Relaxed point defects in KNaC2 (Pnma)

Each is one defect in a periodic cell, named by the atoms that it adds and removes. Nearby atoms may have rearranged, and its site needn't be the most stable one. Unless it was free, the lattice is the bulk crystal's, which may come from another functional.

B in place of one C atom (BC31K16Na16, charge -1), loosely relaxed in r2SCAN:
64
Lattice="0 -10.9444 0 7.3563 -5.4722 7.5971 -7.3563 -5.4722 7.5971" pbc="T T T"
K 0.023 -9.581 1.454
K 0.057 -4.136 1.454
Na -1.021 -12.314 3.043
Na -0.97 -6.805 3.008
C 1.581 -12.949 3.124
C 1.575 -11.693 3.118
B 1.597 -7.44 3.143
C 1.577 -6.061 3.083
C -1.598 -10.229 4.467
C -1.646 -8.972 4.487
C -1.653 -4.709 4.493
Na 1.026 -4.125 4.541
C -1.603 -3.453 4.472
Na 1.024 -9.624 4.571
K -3.683 -6.844 5.248
K 3.637 -6.814 5.245
K -3.694 -12.311 5.276
K 3.656 -12.313 5.268
K -0.003 -12.326 6.096
K 0.011 -6.843 6.062
Na 4.706 -15.053 6.847
Na 4.702 -9.559 6.841
C -5.25 -15.695 6.915
Na -2.646 -15.048 6.856
C -5.242 -14.438 6.869
C 2.087 -14.408 6.931
C -5.237 -10.183 6.851
C 2.081 -10.229 6.944
Na -2.646 -9.569 6.856
C -5.248 -8.927 6.899
C 2.099 -15.664 6.985
C 2.098 -8.972 6.997
C -2.059 -12.944 8.245
C 5.21 -12.942 8.249
C -2.061 -11.687 8.241
C 5.208 -11.684 8.248
C -2.079 -7.471 8.27
C 5.259 -7.468 8.276
Na 2.642 -6.852 8.341
C -2.076 -6.213 8.266
C 5.256 -6.21 8.272
Na -4.71 -12.274 8.403
Na 2.611 -12.323 8.356
Na -4.697 -6.847 8.355
K 0 -15.058 9.066
K -0.002 -9.574 9.069
K -3.636 -15.076 9.932
K 3.694 -15.044 9.927
K 3.686 -9.581 9.917
K -3.675 -9.599 9.953
Na -1.08 -12.31 10.645
C 1.582 -18.416 10.722
Na -1.033 -17.786 10.658
C 1.582 -17.159 10.719
C 1.565 -12.943 10.719
C 1.565 -11.685 10.722
C -1.562 -15.691 12.085
Na 1.044 -15.057 12.13
C -1.545 -14.434 12.081
C -1.544 -10.196 12.084
Na 1.048 -9.584 12.137
C -1.564 -8.938 12.089
K -0.019 -12.317 13.735
K 0.007 -17.782 13.792

B in place of one C atom (BC31K16Na16, charge +1), loosely relaxed in r2SCAN:
64
Lattice="0 -10.9444 0 7.3563 -5.4722 7.5971 -7.3563 -5.4722 7.5971" pbc="T T T"
K -0.026 -9.563 1.306
K 0.095 -4.216 1.339
Na -0.91 -12.483 2.908
Na -1.464 -6.486 2.878
C 1.58 -13.046 3.128
C 1.515 -6.565 3.052
C 1.608 -11.79 3.196
B 0.679 -7.552 3.513
C -0.427 -8.421 4.033
C -1.36 -9.116 4.512
C -1.721 -4.615 4.468
Na 0.992 -4.298 4.503
C -1.606 -3.363 4.485
Na 1.37 -9.866 4.739
K 3.603 -6.861 5.192
K -3.76 -12.361 5.295
K 3.714 -12.408 5.297
K -3.715 -6.814 5.336
K 0.03 -12.43 6.198
K 0.019 -6.795 6.424
Na 4.681 -15.123 6.821
Na -2.626 -9.551 6.836
Na 4.738 -9.549 6.814
C 2.114 -15.713 6.904
Na -2.643 -15.05 6.862
C 2.062 -14.458 6.936
C -5.253 -14.43 6.946
C -5.216 -10.217 6.862
C -5.226 -8.959 6.873
C -5.259 -15.688 6.958
C 2.093 -10.232 7.046
C 2.151 -8.976 7.046
C 5.212 -11.696 8.134
C 5.172 -12.952 8.177
C -2.091 -11.685 8.184
C 5.315 -7.468 8.24
C -2.105 -12.94 8.272
C -2.145 -7.48 8.287
C -2.144 -6.222 8.29
Na -4.747 -12.293 8.383
Na 2.609 -12.348 8.372
Na -4.745 -6.881 8.38
Na 2.681 -6.814 8.366
C 5.261 -6.216 8.351
K 0.008 -15.065 9.097
K -0.018 -9.599 9.115
K -3.668 -15.056 9.884
K -3.676 -9.673 9.939
K 3.603 -9.505 9.874
K 3.73 -15.032 9.989
Na -1.056 -17.821 10.633
Na -1.032 -12.346 10.632
C 1.549 -18.401 10.737
C 1.605 -17.144 10.714
C 1.613 -12.952 10.741
C 1.598 -11.694 10.757
C -1.606 -15.697 12.037
C -1.615 -14.438 12.032
Na 1.02 -15.055 12.146
C -1.592 -10.251 12.067
C -1.563 -8.993 12.066
Na 1.037 -9.592 12.157
K -0.008 -17.8 13.689
K -0.024 -12.334 13.698

B in place of one C atom (BC31K16Na16, atomic moments summing to 0.4 μB), loosely relaxed in r2SCAN:
64
Lattice="0 -10.9444 0 7.3563 -5.4722 7.5971 -7.3563 -5.4722 7.5971" pbc="T T T"
K 0.133 -4.225 1.336
K -0.043 -9.595 1.424
Na -1.54 -6.464 2.863
Na -0.971 -12.468 2.995
C 1.683 -6.376 2.979
C 1.62 -13.026 3.086
C 1.538 -11.774 3.203
B 0.814 -7.354 3.438
C -0.311 -8.156 3.972
C -1.366 -8.681 4.46
C -1.802 -4.687 4.517
Na 1.042 -4.291 4.459
C -1.554 -3.457 4.492
Na 1.011 -9.949 4.811
K 3.595 -6.866 5.182
K -3.74 -12.459 5.283
K 3.678 -12.395 5.277
K -3.731 -6.842 5.352
K 0.01 -12.535 6.195
K -0.027 -6.72 6.404
Na -2.536 -9.58 6.673
C -5.174 -10.229 6.798
Na 4.716 -9.58 6.786
C 2.117 -15.731 6.911
Na -2.681 -15.086 6.903
Na 4.679 -15.126 6.864
C 2.089 -14.475 6.934
C -5.211 -8.973 6.869
C -5.299 -15.706 6.989
C -5.287 -14.448 6.97
C 2.081 -10.248 7.018
C 2.131 -8.991 7.029
C 5.193 -11.703 8.114
C 5.167 -12.958 8.17
C -2.049 -11.725 8.193
C 5.306 -7.506 8.226
C -2.093 -12.979 8.288
C -2.125 -7.488 8.306
C 5.26 -6.253 8.33
C -2.168 -6.232 8.342
Na 2.607 -12.38 8.361
Na -4.681 -12.276 8.351
Na -4.736 -6.89 8.385
Na 2.681 -6.805 8.367
K 0.014 -15.086 9.108
K -0.025 -9.618 9.088
K -3.631 -9.664 9.888
K 3.609 -9.523 9.859
K -3.74 -15.017 9.965
K 3.835 -15.067 10.135
Na -1.045 -12.349 10.632
C 1.541 -18.438 10.731
Na -1.062 -17.828 10.66
C 1.581 -17.181 10.704
C 1.607 -12.971 10.735
C 1.593 -11.713 10.746
C -1.588 -14.453 12.035
C -1.584 -15.711 12.053
Na 1.029 -15.094 12.131
C -1.578 -10.256 12.075
C -1.573 -8.998 12.089
Na 1.026 -9.618 12.169
K -0.003 -17.82 13.723
K -0.021 -12.35 13.715

B in place of one C atom (BC31K16Na16, charge +2, atomic moments summing to 0.5 μB), relaxed in r2SCAN:
64
Lattice="0 -10.9444 0 7.3563 -5.4722 7.5971 -7.3563 -5.4722 7.5971" pbc="T T T"
K -0.04 -9.648 1.259
K 0.049 -4.203 1.316
Na -0.938 -12.519 2.877
Na -1.729 -6.503 2.937
C 1.584 -6.577 3.021
C 1.558 -13.024 3.12
C 1.549 -11.767 3.172
B 0.655 -7.506 3.512
C -0.427 -8.368 4.008
C -1.352 -9.057 4.51
C -1.692 -4.631 4.492
C -1.598 -3.377 4.489
Na 0.956 -4.159 4.552
Na 1.39 -9.905 4.743
K -3.778 -12.378 5.259
K 3.738 -12.413 5.278
K 3.723 -6.859 5.262
K -3.779 -6.786 5.407
K 0.038 -12.429 6.236
K -0.006 -6.75 6.468
C 2.115 -15.703 6.84
Na 4.683 -15.097 6.823
Na 4.728 -9.593 6.807
Na -2.646 -15.039 6.869
C 2.072 -14.448 6.933
C -5.211 -10.221 6.876
Na -2.65 -9.553 6.883
C -5.23 -8.963 6.891
C -5.255 -15.666 6.965
C -5.242 -14.407 6.981
C 2.102 -10.203 7.033
C 2.128 -8.945 6.979
C 5.245 -11.715 8.15
C 5.225 -12.972 8.217
C -2.074 -11.674 8.171
C 5.296 -7.478 8.216
C -2.09 -12.928 8.286
Na -4.63 -12.277 8.274
C -2.158 -7.48 8.288
C -2.166 -6.221 8.299
C 5.236 -6.227 8.341
Na 2.62 -12.327 8.362
Na -4.748 -6.875 8.388
Na 2.679 -6.806 8.356
K 0.013 -15.047 9.116
K -0.008 -9.604 9.13
K -3.619 -15.069 9.871
K 3.659 -15.053 9.922
K 3.583 -9.469 9.866
K -3.642 -9.641 9.955
Na -1.056 -17.816 10.643
Na -0.999 -12.337 10.629
C 1.544 -18.398 10.724
C 1.6 -17.141 10.692
C 1.66 -12.95 10.744
C 1.65 -11.69 10.763
C -1.606 -15.7 12.034
C -1.611 -14.44 12.028
Na 1.02 -15.059 12.139
C -1.578 -10.255 12.068
C -1.561 -8.996 12.068
Na 1.042 -9.592 12.161
K -0.004 -17.803 13.666
K -0.017 -12.346 13.684

One K vacancy (C32K15Na16, net moment 1 μB), relaxed in r2SCAN:
63
Lattice="0 -10.9444 0 7.3563 -5.4722 -7.5971 0 10.9444 15.1943" pbc="T T T"
Na 6.496 -12.486 -4.707
Na 6.496 -6.567 -4.706
C 5.866 -10.156 -3.145
C 5.866 -8.897 -3.145
C 5.797 -4.682 -3.06
C 5.797 -3.427 -3.061
K 3.738 -12.255 -2.35
K 3.738 -6.799 -2.35
Na 4.819 -9.527 -0.756
C 2.232 -10.155 -0.714
C 2.232 -8.899 -0.714
Na 4.746 -4.054 -0.708
C 2.137 -4.683 -0.629
C 2.137 -3.426 -0.629
C 5.336 -7.418 0.683
C 5.322 -6.162 0.703
C 5.322 -1.947 0.703
C 5.336 -0.691 0.683
Na 2.687 -6.824 0.784
Na 2.688 -1.286 0.784
K 0.052 -4.055 1.523
K 3.675 1.417 2.328
K 3.766 -4.054 2.366
Na 6.367 -6.793 3.088
C 1.677 -6.1 3.14
C 1.677 -2.008 3.14
Na 6.367 -1.316 3.088
C 1.737 -7.349 3.245
C 1.737 -0.759 3.245
Na 1.056 1.418 4.408
C 5.838 -4.682 4.514
C 5.837 -3.426 4.516
C 5.819 0.79 4.484
C 5.819 2.046 4.485
Na 1.099 -4.054 4.586
K 3.732 -6.768 5.329
K 3.732 -1.339 5.329
K 0.026 -1.301 6.107
K 0.026 4.138 6.107
Na 4.737 1.418 6.827
C 2.11 0.79 6.92
C 2.109 2.047 6.92
C 2.133 -4.682 6.961
Na 4.884 -4.054 6.958
C 2.133 -3.425 6.96
C 5.161 -1.863 8.241
C 5.161 4.698 8.241
C 5.293 -0.616 8.286
C 5.293 3.452 8.288
Na 2.63 -1.304 8.375
Na 2.631 4.14 8.375
K 0.065 -4.054 9.104
K 0.07 1.418 9.071
K 3.794 6.89 9.939
K 3.776 1.418 9.97
C 1.625 -0.693 10.742
C 1.625 3.528 10.742
C 1.632 -1.949 10.759
C 1.632 4.784 10.76
Na 1.101 1.418 12.164
Na 1.077 6.89 12.199
K 0.037 4.086 13.843
K 0.037 9.695 13.844
